Relaxed surfaces of LaSF (P4/nmm)

Miller indices refer to the conventional cell with roughly a = 4.0 Å, c = 7.0 Å. A slab's termination, or an adsorbate's site, needn't be the most stable one. Unless it was free, the lattice is the bulk crystal's, which may come from another functional.

A (110) slab (20 F, 20 La and 20 S atoms), relaxed in r2SCAN:
60
Lattice="6.9717 0 0 0 11.4678 0 0 0 29.9748" pbc="T T F"
F 6.847 1.338 8.059
F 6.849 4.387 8.053
S 4.775 8.603 9.081
La 1.371 2.864 9.187
S 2.416 5.803 9.198
S 2.413 11.4 9.213
La 5.287 0.139 9.318
La 5.29 5.594 9.308
S 4.328 2.866 9.366
La 1.923 8.601 9.434
F 6.928 4.266 10.744
F 0.062 7.154 10.661
F 0.054 10.053 10.673
F 6.921 1.465 10.753
La 1.602 0.035 12.103
S 2.361 2.863 12.147
La 1.612 5.698 12.09
S 4.552 5.744 12.11
S 2.509 8.603 12.121
La 5.464 8.598 12.054
S 4.542 11.458 12.13
La 5.29 2.87 12.163
F 0.039 7.182 13.512
F 0.03 10.024 13.527
F 6.938 1.418 13.588
F 6.948 4.309 13.572
La 1.574 2.857 14.99
S 4.52 2.863 15.018
S 2.452 5.738 14.957
La 5.397 5.744 14.985
La 1.617 8.61 14.991
S 4.562 8.605 14.966
S 2.41 11.464 15.009
La 5.355 11.459 14.984
F 0.024 4.292 16.403
F 0.033 7.183 16.386
F 6.942 10.045 16.448
F 6.933 1.419 16.463
La 1.681 5.731 17.812
S 4.611 5.738 17.828
S 2.43 8.611 17.845
La 1.508 0.002 17.921
S 2.42 2.856 17.865
La 5.36 2.903 17.884
La 5.369 8.566 17.871
S 4.463 11.466 17.854
F 0.044 4.335 19.231
F 0.05 7.136 19.221
F 6.91 1.447 19.313
F 6.918 10.016 19.302
La 5.049 0 20.54
S 2.644 5.735 20.609
La 1.682 3.007 20.667
La 1.685 8.461 20.657
S 4.555 2.798 20.777
La 5.601 5.736 20.788
S 4.559 8.669 20.762
S 2.197 11.465 20.893
F 0.123 4.214 21.922
F 0.125 7.263 21.916
